Relaxed structures from a DFT study of interstitial H in amorphous InGaZnO4 of low density (5.24 g/cm³)

They can include metastable forms and reference structures, such as a clean host or a free molecule. Learned potentials proposed many of the starting structures, and made any amorphous part.

A periodic cell (24 Ga, 1 H, 24 In, 96 O and 24 Zn atoms, charge -1), relaxed in HSE06:
169
Lattice="13.4327 0 0 0 13.4327 0 0 0 13.4327" pbc="T T T"
O 3.772 6.293 0.117
O 3.138 0.324 0.339
O 1.681 2.808 0.396
Zn 7.146 12.464 0.46
Zn 7.345 3.813 0.567
Ga 3.406 2.15 0.71
In 5.701 7.027 0.743
O 13.23 5.155 0.847
In 9.655 6.295 0.877
O 9.804 8.328 0.901
O 12.805 9.712 0.875
In 1.507 9.884 0.909
Ga 8.375 9.405 1.314
In 4.221 12.383 1.418
Ga 0.961 3.98 1.645
In 13.038 7.181 1.564
O 3.302 10.527 1.605
O 8.454 4.999 1.721
O 7.131 8.147 1.804
Zn 2.948 6.503 1.889
O 6.196 13.154 2.087
O 7.006 2.746 2.191
O 1.479 7.805 2.218
O 4.082 2.016 2.399
O 2.365 4.729 2.497
O 11.197 6.104 2.48
Zn 11.626 4.213 2.63
O 4.66 7.272 2.6
O 8.417 10.72 2.583
O 13.156 3.09 2.684
Ga 12.497 10.157 2.653
Ga 5.831 1.541 2.762
O 5.567 10.295 2.966
O 0.839 10.6 3.031
O 10.191 3.174 3.234
O 12.325 8.369 3.244
Ga 5.918 8.494 3.164
Ga 3.786 10.504 3.405
In 8.216 3.909 3.455
O 11.277 11.139 3.527
O 3.476 12.375 3.491
In 6.868 11.786 3.621
Zn 3.216 3.424 3.699
O 0.024 0.153 3.899
Ga 10.914 7.343 3.901
Zn 1.371 8.794 3.875
H 5.198 4.728 3.992
O 9.265 8.116 3.955
Zn 1.438 12.262 3.997
Ga 0.084 1.983 4.138
In 9.582 10.19 4.308
O 5.953 0.981 4.494
O 1.782 2.468 4.562
O 4.732 4.176 4.631
O 7.242 5.232 4.636
O 3.284 9.233 4.567
Zn 11.918 12.656 4.593
Ga 10.329 2.154 4.726
O 6.147 8.083 4.909
O 10.339 0.327 5.036
Zn 7.831 7.034 4.954
O 8.517 2.529 5.119
O 8.292 11.586 5.15
Zn 4.321 13.209 5.105
O 12.081 2.519 5.308
O 5.621 11.8 5.373
In 4.249 7.407 5.453
O 11.307 6.927 5.638
O 0.911 8.814 5.693
Ga 7.044 1.688 5.793
O 2.051 11.772 5.82
Zn 6.177 4.677 6.149
O 10.334 9.706 6.209
In 13.176 7.338 6.302
Zn 2.056 1.958 6.378
O 12.36 11.912 6.401
Ga 7.045 11.912 6.485
O 3.698 0.757 6.602
In 2.533 9.918 6.626
Ga 9.563 0.216 6.684
In 2.727 5.397 6.725
O 8.419 6.946 6.738
O 7.707 0.264 6.79
O 0.648 5.582 6.753
O 6.095 2.795 6.883
Zn 10 7.918 6.894
O 0.519 1.022 6.981
O 3.093 3.418 7.182
O 3.753 8.419 7.239
Ga 11.068 10.975 7.246
In 0.713 12.4 7.256
In 12.347 2.211 7.387
O 10.136 1.834 7.474
Ga 4.47 2.26 7.507
O 6.085 5.505 7.9
O 10.029 12.365 7.914
O 7.13 11.19 8.093
O 1.084 10.267 8.246
O 3.911 11.175 8.345
Zn 3.563 13.096 8.321
O 12.902 7.681 8.378
In 7.432 7.043 8.501
O 12.948 3.78 8.585
O 2.488 6.064 8.713
O 11.499 10.131 8.832
In 0.173 5.759 8.919
O 9.444 8.056 8.902
Zn 5.628 10.264 8.956
O 4.274 1.317 9.066
Ga 9.221 2.139 9.052
In 4.04 7.541 9.116
O 5.976 8.337 9.139
Ga 13.16 9.345 9.086
O 1.672 12.768 9.071
Zn 8.328 12.127 9.191
Zn 6.685 4.254 9.264
O 12.182 1.424 9.415
O 7.552 2.556 9.574
Zn 10.938 13.299 9.781
O 9.073 0.411 9.928
Ga 10.086 9.483 9.884
In 2.467 10.797 9.857
Zn 0.293 0.346 10.019
Ga 11.979 3.313 10.094
O 8.261 5.636 10.053
O 10.168 3.176 10.223
O 11.771 5.449 10.187
In 10.078 6.592 10.428
O 5.218 4.025 10.465
Zn 2.529 5.213 10.473
O 3.245 8.989 10.462
O 9.168 10.938 10.472
O 12.392 12.436 10.573
O 6.041 11.11 10.706
In 4.348 2.241 10.881
O 0.161 9.624 10.857
O 2.471 3.372 10.993
O 0.794 6.116 10.998
O 3.956 6.49 10.988
O 10.604 8.426 11.257
O 3.255 12.2 11.299
O 5.706 0.684 11.45
In 7.711 1.261 11.41
Zn 8.927 4.215 11.406
Ga 5.081 12.409 11.516
O 1.154 0.903 11.675
O 12.904 3.392 11.727
Zn 0.633 7.931 11.745
Ga 1.14 2.7 12.032
Ga 3.595 7.963 12.124
In 12.718 11.163 12.094
In 12.494 5.43 12.229
In 4.792 4.931 12.257
Zn 6.185 10.015 12.289
Ga 9.194 11.401 12.254
O 8.108 2.911 12.506
O 10.217 5.53 12.457
Ga 2.067 12.991 12.482
O 8.415 13.042 12.625
O 5.235 8.505 12.779
O 4.502 2.913 12.938
O 2.032 8.492 12.922
O 10.835 10.91 12.854
O 12.521 7.402 13.003
Zn 11.166 8.915 13.072
O 1.023 11.637 13.096
O 6.528 5.425 13.224
O 7.918 10.401 13.235
O 5.426 11.806 13.259

A periodic cell (24 Ga, 1 H, 24 In, 96 O and 24 Zn atoms, charge -1), relaxed in r2SCAN:
169
Lattice="13.4327 0 0 0 13.4327 0 0 0 13.4327" pbc="T T T"
O 3.005 0.42 0.098
O 3.758 6.272 0.246
O 1.41 2.6 0.281
Zn 7.216 12.545 0.453
Zn 7.344 3.895 0.626
In 5.69 7.081 0.717
In 1.519 9.993 0.773
Ga 3.249 2.295 0.894
O 13.393 5.235 0.933
O 9.938 8.411 0.922
O 12.789 9.693 0.941
In 9.616 6.387 0.99
Ga 8.479 9.45 1.295
In 4.16 12.718 1.403
O 3.288 10.754 1.489
Ga 0.953 3.829 1.561
In 13.042 7.306 1.567
O 7.23 8.162 1.712
O 8.365 5.124 1.841
Zn 2.943 6.695 1.929
O 1.512 8.09 1.918
O 4.289 1.325 2.11
O 6.973 2.861 2.248
O 2.682 3.74 2.192
O 6.558 13.155 2.161
O 11.255 6.161 2.484
O 4.74 7.454 2.617
Ga 5.99 1.462 2.734
Ga 12.539 10.203 2.704
O 8.498 10.61 2.694
O 13.161 3.171 2.79
Zn 11.644 4.301 2.763
O 5.639 10.328 2.924
O 0.86 10.67 3.08
Ga 6.125 8.573 3.157
Ga 3.831 10.549 3.249
O 12.389 8.409 3.33
O 10.158 3.352 3.377
O 3.51 12.396 3.526
In 8.12 4.014 3.581
O 11.314 11.186 3.594
Zn 1.478 8.737 3.741
In 6.979 11.765 3.655
O 2.414 6.338 3.803
Zn 2.763 4.382 4.027
Ga 11.021 7.322 3.992
Zn 1.521 12.268 4.044
O 9.33 8.008 4.069
O 0.178 0.298 4.15
Ga 0.132 2.154 4.288
In 9.653 10.125 4.393
O 5.902 1.123 4.538
O 3.285 9.289 4.451
Zn 11.992 12.724 4.611
Ga 10.3 2.253 4.815
O 7.005 5.211 4.798
In 4.147 7.191 4.858
O 6.175 8.041 4.887
O 10.399 0.406 5.027
O 1.631 2.965 4.999
Zn 7.808 6.971 5.078
Zn 4.381 13.263 5.065
O 8.477 2.581 5.191
O 8.395 11.608 5.254
O 12.071 2.631 5.396
O 5.675 11.832 5.369
O 4.038 5.12 5.55
O 0.814 8.68 5.595
O 11.552 6.806 5.668
H 0.079 9.308 5.652
O 2.117 11.664 5.827
Ga 6.98 1.782 5.869
In 0.132 6.717 6.192
Zn 5.879 4.809 6.31
O 10.38 9.584 6.271
O 12.405 11.756 6.327
Zn 1.999 1.811 6.529
Ga 7.057 11.942 6.524
Ga 9.528 0.205 6.624
O 3.683 0.706 6.622
In 2.866 9.837 6.583
O 7.678 0.323 6.815
In 2.344 5.014 6.834
O 8.592 6.759 6.787
O 5.941 2.876 6.92
Zn 10.212 7.738 6.93
O 3.585 7.887 6.864
Ga 11.069 10.938 7.249
O 0.482 0.918 7.325
In 0.742 12.204 7.251
In 12.312 2.252 7.431
O 10.101 1.839 7.455
O 2.914 3.197 7.608
Ga 4.422 2.166 7.666
O 10.046 12.367 7.859
O 5.895 5.657 8.115
O 1.176 10.103 8.056
O 12.989 7.529 8.181
O 3.967 10.984 8.194
O 7.109 11.253 8.152
Zn 3.629 12.941 8.275
O 12.885 3.973 8.515
In 7.534 7.054 8.511
O 2.315 5.933 8.731
In 4.224 7.243 8.835
O 11.566 10.019 8.784
O 9.516 8.008 8.938
Ga 13.238 9.202 8.884
Ga 9.159 2.212 9.011
O 6.018 8.348 8.978
Zn 5.668 10.236 9.047
O 1.785 12.596 9.021
O 4.341 1.113 9.164
In 0.138 5.844 9.228
Zn 8.338 12.195 9.192
Zn 6.577 4.313 9.398
O 12.134 1.59 9.451
Zn 0.371 0.436 9.64
O 7.483 2.608 9.565
Zn 10.937 13.4 9.643
In 2.47 10.661 9.802
O 9.08 0.477 9.889
Ga 10.131 9.483 9.87
O 12.466 12.402 10.019
Ga 11.9 3.441 10.078
O 8.204 5.683 10.144
O 3.42 8.869 10.125
O 10.079 3.319 10.152
O 11.754 5.524 10.329
O 9.206 10.96 10.407
O 5.091 3.956 10.519
Zn 2.593 5.105 10.502
In 10.028 6.642 10.614
O 0.287 9.563 10.649
O 6.05 11.118 10.769
O 2.355 3.259 10.905
O 3.991 6.441 10.937
In 4.229 2.155 10.991
O 0.88 6.081 11.185
O 3.272 12.086 11.248
O 10.619 8.511 11.324
O 1.013 0.804 11.428
In 7.679 1.308 11.402
Zn 8.854 4.254 11.447
O 5.691 0.706 11.56
In 12.739 11.232 11.643
Ga 5.064 12.421 11.574
O 12.817 3.415 11.71
Zn 0.699 7.946 11.788
Ga 3.693 8.078 11.837
Ga 1.01 2.57 11.928
Ga 9.252 11.458 12.187
In 4.732 4.913 12.347
Ga 2.008 12.976 12.308
In 12.519 5.417 12.374
Zn 6.208 10.11 12.426
O 8.076 2.946 12.554
O 10.188 5.558 12.57
O 8.45 13.084 12.556
O 5.283 8.517 12.676
O 2.191 8.733 12.659
O 10.965 11.046 12.674
O 0.911 11.619 12.874
O 4.326 2.968 13.014
O 12.577 7.445 12.972
Zn 11.291 9.063 13.097
O 6.535 5.458 13.199
O 8.009 10.487 13.254
O 5.454 11.901 13.342

A periodic cell (24 Ga, 1 H, 24 In, 96 O and 24 Zn atoms, charge -1), relaxed in HSE06:
169
Lattice="13.4327 0 0 0 13.4327 0 0 0 13.4327" pbc="T T T"
O 2.949 0.401 0.141
O 1.411 2.597 0.262
O 3.754 6.254 0.253
Zn 7.226 12.554 0.471
Zn 7.361 3.893 0.627
In 5.668 7.086 0.713
In 1.517 9.985 0.768
Ga 3.25 2.275 0.889
O 13.412 5.222 0.922
O 9.909 8.381 0.91
O 12.794 9.709 0.919
In 9.647 6.362 0.982
Ga 8.464 9.427 1.296
In 4.122 12.706 1.401
O 3.27 10.749 1.508
Ga 0.949 3.8 1.552
In 13.057 7.275 1.571
O 7.199 8.162 1.711
O 8.408 5.107 1.837
Zn 2.94 6.707 1.933
O 1.497 8.09 1.929
O 4.344 1.294 2.059
O 2.672 3.685 2.192
O 6.661 13.163 2.201
O 6.979 2.866 2.251
O 11.27 6.14 2.484
O 4.722 7.464 2.603
Ga 6.026 1.445 2.725
Zn 11.628 4.268 2.745
Ga 12.53 10.195 2.679
O 8.503 10.568 2.703
O 13.15 3.145 2.768
O 5.634 10.326 2.945
O 0.841 10.67 3.074
Ga 6.101 8.567 3.153
O 12.378 8.399 3.293
Ga 3.832 10.555 3.263
O 10.148 3.317 3.359
O 3.504 12.4 3.525
In 8.126 4.004 3.573
O 11.31 11.163 3.587
Zn 1.46 8.785 3.74
In 7.003 11.737 3.653
O 2.433 6.308 3.803
Zn 2.757 4.36 4.024
Ga 11.037 7.306 3.987
Zn 1.512 12.268 4.036
O 0.159 0.287 4.128
O 9.353 7.994 4.088
Ga 0.117 2.137 4.27
In 9.663 10.104 4.394
O 5.888 1.176 4.534
O 3.274 9.296 4.458
Zn 11.976 12.709 4.605
Ga 10.297 2.237 4.803
O 7.042 5.19 4.809
In 4.126 7.193 4.862
O 6.149 8.011 4.87
O 10.391 0.399 5.037
O 1.614 2.946 4.968
Zn 4.408 13.293 5.044
Zn 7.799 6.965 5.085
O 8.488 2.584 5.194
O 8.391 11.556 5.25
O 12.062 2.618 5.389
O 5.7 11.867 5.351
O 4.045 5.142 5.572
O 0.789 8.667 5.59
O 11.572 6.796 5.661
H 0.059 9.291 5.659
O 2.091 11.64 5.824
Ga 6.987 1.791 5.861
In 0.137 6.717 6.206
Zn 5.891 4.811 6.32
O 10.4 9.587 6.269
O 12.397 11.771 6.343
Zn 1.994 1.824 6.511
Ga 7.073 11.948 6.513
Ga 9.543 0.226 6.644
O 3.677 0.714 6.606
In 2.856 9.841 6.594
O 7.694 0.325 6.784
In 2.361 5.045 6.845
O 8.573 6.794 6.802
O 5.943 2.87 6.917
Zn 10.206 7.742 6.917
O 3.583 7.907 6.871
In 0.739 12.215 7.236
O 0.472 0.922 7.291
Ga 11.068 10.941 7.256
In 12.322 2.264 7.422
O 10.113 1.846 7.472
Ga 4.414 2.176 7.639
O 2.913 3.214 7.572
O 10.044 12.367 7.859
O 5.914 5.668 8.129
O 1.177 10.109 8.075
O 13.01 7.537 8.191
O 3.964 10.998 8.184
O 7.096 11.293 8.152
Zn 3.62 12.965 8.263
O 12.879 3.988 8.503
In 7.535 7.062 8.528
O 2.32 5.951 8.731
In 4.225 7.264 8.843
O 11.561 10.021 8.789
Ga 13.237 9.212 8.899
Ga 9.167 2.219 9.023
O 9.515 8.006 8.953
O 6.016 8.354 8.974
Zn 5.682 10.25 9.047
O 1.774 12.599 9
O 4.325 1.145 9.147
In 0.135 5.85 9.224
Zn 8.37 12.186 9.186
O 12.153 1.601 9.434
Zn 6.599 4.338 9.434
O 7.501 2.619 9.581
Zn 10.946 0 9.672
Zn 0.366 0.423 9.655
In 2.496 10.685 9.781
O 9.084 0.487 9.896
Ga 10.134 9.475 9.881
Ga 11.917 3.447 10.068
O 3.404 8.885 10.128
O 12.453 12.417 10.078
O 10.102 3.318 10.152
O 8.221 5.692 10.157
O 11.759 5.531 10.328
O 9.192 10.94 10.418
O 5.111 3.977 10.549
Zn 2.589 5.133 10.506
In 10.037 6.64 10.609
O 0.241 9.558 10.67
O 6.013 11.115 10.789
O 2.366 3.279 10.895
O 3.992 6.456 10.945
In 4.24 2.183 10.964
O 0.866 6.092 11.171
O 3.264 12.105 11.248
O 10.615 8.495 11.328
O 1.035 0.819 11.42
In 7.675 1.311 11.402
O 5.688 0.715 11.524
Zn 8.906 4.239 11.466
Ga 5.056 12.437 11.585
O 12.835 3.427 11.692
In 12.729 11.225 11.672
Zn 0.682 7.954 11.796
Ga 3.686 8.09 11.832
Ga 1.028 2.582 11.914
Ga 9.24 11.45 12.193
Ga 1.992 12.979 12.312
In 4.725 4.907 12.369
In 12.533 5.416 12.366
Zn 6.197 10.119 12.443
O 8.439 13.078 12.544
O 8.089 2.936 12.553
O 10.211 5.547 12.569
O 5.265 8.526 12.687
O 2.184 8.719 12.671
O 10.95 11.032 12.671
O 0.91 11.614 12.871
O 4.298 2.956 12.994
O 12.573 7.426 12.996
Zn 11.277 9.044 13.107
O 6.508 5.453 13.234
O 8 10.486 13.269
O 5.446 11.943 13.361

A periodic cell (24 Ga, 24 In, 96 O and 24 Zn atoms), relaxed in r2SCAN:
168
Lattice="13.4327 0 0 0 13.4327 0 0 0 13.4327" pbc="T T T"
O 3.685 6.375 0.029
O 2.943 0.381 0.169
O 1.395 2.617 0.279
Zn 7.187 12.532 0.435
Zn 7.281 3.851 0.567
In 5.736 7.049 0.58
Ga 3.24 2.238 0.87
O 13.304 5.197 0.942
In 9.573 6.366 0.917
O 9.938 8.375 0.911
In 1.478 9.997 0.884
O 12.719 9.522 1.101
Ga 8.486 9.436 1.255
In 4.158 12.669 1.411
O 3.33 10.679 1.48
Ga 0.988 3.861 1.553
In 12.977 7.326 1.563
O 7.258 8.119 1.631
O 8.305 5.124 1.77
Zn 2.993 6.753 1.816
O 1.459 8.008 1.99
O 4.309 1.302 2.084
O 7.008 2.809 2.191
O 2.726 3.748 2.175
O 6.579 13.108 2.168
O 11.231 6.199 2.437
O 4.782 7.366 2.448
O 8.602 10.606 2.64
Ga 6.014 1.421 2.697
Zn 11.75 4.328 2.683
Ga 12.615 10.173 2.845
O 13.32 3.28 2.927
O 5.683 10.273 2.874
O 0.882 10.813 2.947
Ga 6.109 8.503 3.05
Ga 3.863 10.488 3.238
O 10.245 3.404 3.315
In 8.162 3.976 3.494
O 3.564 12.343 3.521
O 12.307 8.426 3.641
In 7.049 11.672 3.613
O 11.401 11.224 3.68
O 2.573 6.35 3.795
Zn 1.667 8.237 3.879
Zn 2.906 4.4 3.965
Ga 10.857 7.224 3.96
Zn 1.577 12.269 4.048
O 9.232 8.036 4.069
O 0.321 0.412 4.275
In 9.756 10.104 4.348
Ga 0.242 2.271 4.434
O 3.4 9.206 4.432
O 5.898 1.157 4.508
Zn 12.104 12.803 4.632
Ga 10.375 2.277 4.739
O 7.048 5.142 4.758
O 6.173 7.988 4.789
In 4.237 7.158 4.942
O 10.466 0.434 4.991
Zn 7.774 6.926 5.021
Zn 4.459 13.219 5.028
O 8.546 2.565 5.103
O 1.698 3.168 5.296
O 8.472 11.463 5.259
O 5.774 11.815 5.311
O 12.104 2.666 5.418
O 4.128 5.021 5.518
O 1.118 8.632 5.627
O 11.319 6.751 5.685
Ga 7.054 1.76 5.782
O 2.152 11.655 5.834
In 12.66 8.298 6.004
O 10.771 9.471 6.23
Zn 6.017 4.758 6.326
O 12.404 11.873 6.389
In 2.752 9.735 6.539
Ga 7.133 11.904 6.491
Ga 9.584 0.221 6.583
O 3.789 0.622 6.624
O 7.732 0.292 6.712
Zn 2.112 1.702 6.67
O 8.401 6.759 6.797
O 6.056 2.818 6.912
In 2.63 4.674 6.886
O 3.696 7.857 6.908
Zn 10.021 7.663 6.984
Ga 11.094 10.992 7.274
In 0.79 12.199 7.261
O 0.519 0.928 7.386
In 12.306 2.226 7.436
O 10.116 1.823 7.458
Ga 4.646 1.976 7.715
O 3.114 2.973 7.838
O 9.97 12.33 7.801
O 5.856 5.609 8.105
O 12.763 7.743 8.123
O 1.101 10.13 8.108
O 7.11 11.261 8.137
O 3.935 10.871 8.196
Zn 3.689 12.821 8.252
O 12.818 3.991 8.439
O 2.006 5.798 8.449
In 7.434 7.035 8.566
In 4.19 7.316 8.875
O 9.434 8.031 8.914
O 11.481 10.125 8.857
Ga 9.155 2.188 9.002
In 13.355 5.949 8.974
Ga 13.154 9.317 9
Zn 5.677 10.259 9.027
O 1.836 12.599 9.029
O 5.989 8.364 9.087
O 4.515 0.91 9.197
Zn 8.352 12.206 9.171
Zn 6.587 4.272 9.388
O 12.164 1.614 9.472
O 7.468 2.547 9.537
Zn 0.418 0.445 9.638
Zn 10.96 0.037 9.76
In 2.475 10.643 9.826
O 9.101 0.465 9.895
Ga 10.052 9.49 9.883
Ga 11.891 3.472 10.035
O 10.07 3.306 10.13
O 8.156 5.652 10.131
O 12.476 12.444 10.058
O 11.677 5.541 10.24
O 3.236 8.774 10.198
Zn 2.361 5.105 10.342
O 9.131 10.956 10.423
O 5.104 3.864 10.472
In 9.959 6.636 10.591
O 0.216 9.621 10.736
O 3.833 6.349 10.79
O 5.99 11.136 10.752
In 4.182 2.105 10.934
O 2.317 3.265 10.857
O 0.762 6.172 10.965
O 10.545 8.49 11.315
O 3.217 12.05 11.315
In 7.632 1.281 11.389
Zn 8.87 4.212 11.441
O 1.02 0.8 11.45
Ga 5.017 12.425 11.586
O 5.645 0.71 11.657
O 12.821 3.458 11.667
In 12.701 11.299 11.704
Zn 0.676 7.971 11.763
Ga 0.996 2.576 11.921
Ga 3.579 7.936 11.927
In 4.625 4.869 12.226
Ga 9.213 11.441 12.197
In 12.508 5.447 12.289
Zn 6.148 10.087 12.386
Ga 1.957 12.947 12.369
O 8.078 2.91 12.532
O 10.166 5.535 12.518
O 5.263 8.456 12.551
O 8.43 13.075 12.551
O 10.928 11.007 12.696
O 2.112 8.707 12.755
O 12.554 7.429 12.941
O 4.239 2.951 12.956
O 0.837 11.623 12.984
O 6.44 5.366 13.104
Zn 11.27 9.039 13.081
O 7.966 10.454 13.226
O 5.434 11.867 13.339
